Relaxed crystal structures

ZrFe3Si2 (C2/m), relaxed in r2SCAN:
{"group": "C2/m", "cell": {"a": 15.465, "b": 3.825, "c": 8.81, "beta": 108.68}, "sites": [["Zr", "2a", 0, 0, 0], ["Zr", "4i", 0.1548, 0, 0.7269], ["Fe", "2d", 0, 0.5, 0.5], ["Fe", "4i", 0.0433, 0, 0.3646], ["Fe", "4i", 0.2049, 0, 0.3983], ["Fe", "4i", 0.3216, 0, 0.0224], ["Fe", "4i", 0.3726, 0, 0.788], ["Si", "4i", 0.2014, 0, 0.1258], ["Si", "4i", 0.3578, 0, 0.5137], ["Si", "4i", 0.4639, 0, 0.2097]]}

FeRh3Al4 (P4/mmm), relaxed in r2SCAN:
{"group": "P4/mmm", "cell": {"a": 2.939, "c": 11.983}, "sites": [["Fe", "1a", 0, 0, 0], ["Rh", "1b", 0, 0, 0.5], ["Rh", "2g", 0, 0, 0.2494], ["Al", "2h", 0.5, 0.5, 0.1201], ["Al", "2h", 0.5, 0.5, 0.3733]]}

VCr8 (I4/mmm), relaxed in r2SCAN:
{"group": "I4/mmm", "cell": {"a": 8.895, "c": 2.945}, "sites": [["V", "2a", 0, 0, 0], ["Cr", "8h", 0.3325, 0.3325, 0], ["Cr", "8i", 0.3339, 0, 0]]}

MnPdSb6 (C2/m), relaxed in r2SCAN:
{"group": "C2/m", "cell": {"a": 13.499, "b": 9.509, "c": 9.52, "beta": 135.26}, "sites": [["Mn", "4e", 0.25, 0.25, 0], ["Pd", "4f", 0.25, 0.25, 0.5], ["Sb", "4i", 0.156, 0, 0.3078], ["Sb", "4i", 0.1548, 0, 0.0014], ["Sb", "8j", 0.0001, 0.3473, 0.8448], ["Sb", "8j", 0.1528, 0.1553, 0.652]]}

V3Mn3Si2 (R32), relaxed in r2SCAN:
{"group": "R32", "cell": {"a": 6.486, "c": 7.91}, "sites": [["V", "9d", 0.7513, 0, 0], ["Mn", "9e", 0.2537, 0, 0.5], ["Si", "6c", 0, 0, 0.2544]]}

V3Mn3Si2 (R3m), relaxed in r2SCAN:
{"group": "R3m", "cell": {"a": 4.054, "c": 19.887}, "sites": [["Si", "3a", 0, 0, 0], ["Mn", "3a", 0, 0, 0.1218], ["V", "3a", 0, 0, 0.2505], ["Mn", "3a", 0, 0, 0.3739], ["Si", "3a", 0, 0, 0.4966], ["Mn", "3a", 0, 0, 0.6252], ["V", "3a", 0, 0, 0.7478], ["V", "3a", 0, 0, 0.8734]]}

ZrFe3Si2 (P6/mmm), relaxed in r2SCAN:
{"group": "P6/mmm", "cell": {"a": 4.985, "c": 3.776}, "sites": [["Zr", "1a", 0, 0, 0], ["Fe", "3g", 0.5, 0, 0.5], ["Si", "2c", "1/3", "2/3", 0]]}

ZrFe3Si2 (C2/m), no spin, relaxed in r2SCAN:
{"group": "C2/m", "cell": {"a": 14.704, "b": 3.757, "c": 8.741, "beta": 106.64}, "sites": [["Zr", "2a", 0, 0, 0], ["Zr", "4i", 0.1635, 0, 0.7076], ["Fe", "2d", 0, 0.5, 0.5], ["Fe", "4i", 0.0419, 0, 0.3612], ["Fe", "4i", 0.2089, 0, 0.3924], ["Fe", "4i", 0.3214, 0, 0.0233], ["Fe", "4i", 0.3824, 0, 0.8106], ["Si", "4i", 0.1989, 0, 0.1321], ["Si", "4i", 0.3568, 0, 0.5446], ["Si", "4i", 0.4633, 0, 0.2189]]}

ZrFe3Si2 (P6/mmm), no spin, relaxed in r2SCAN:
{"group": "P6/mmm", "cell": {"a": 4.974, "c": 3.561}, "sites": [["Zr", "1a", 0, 0, 0], ["Fe", "3g", 0.5, 0, 0.5], ["Si", "2c", "1/3", "2/3", 0]]}
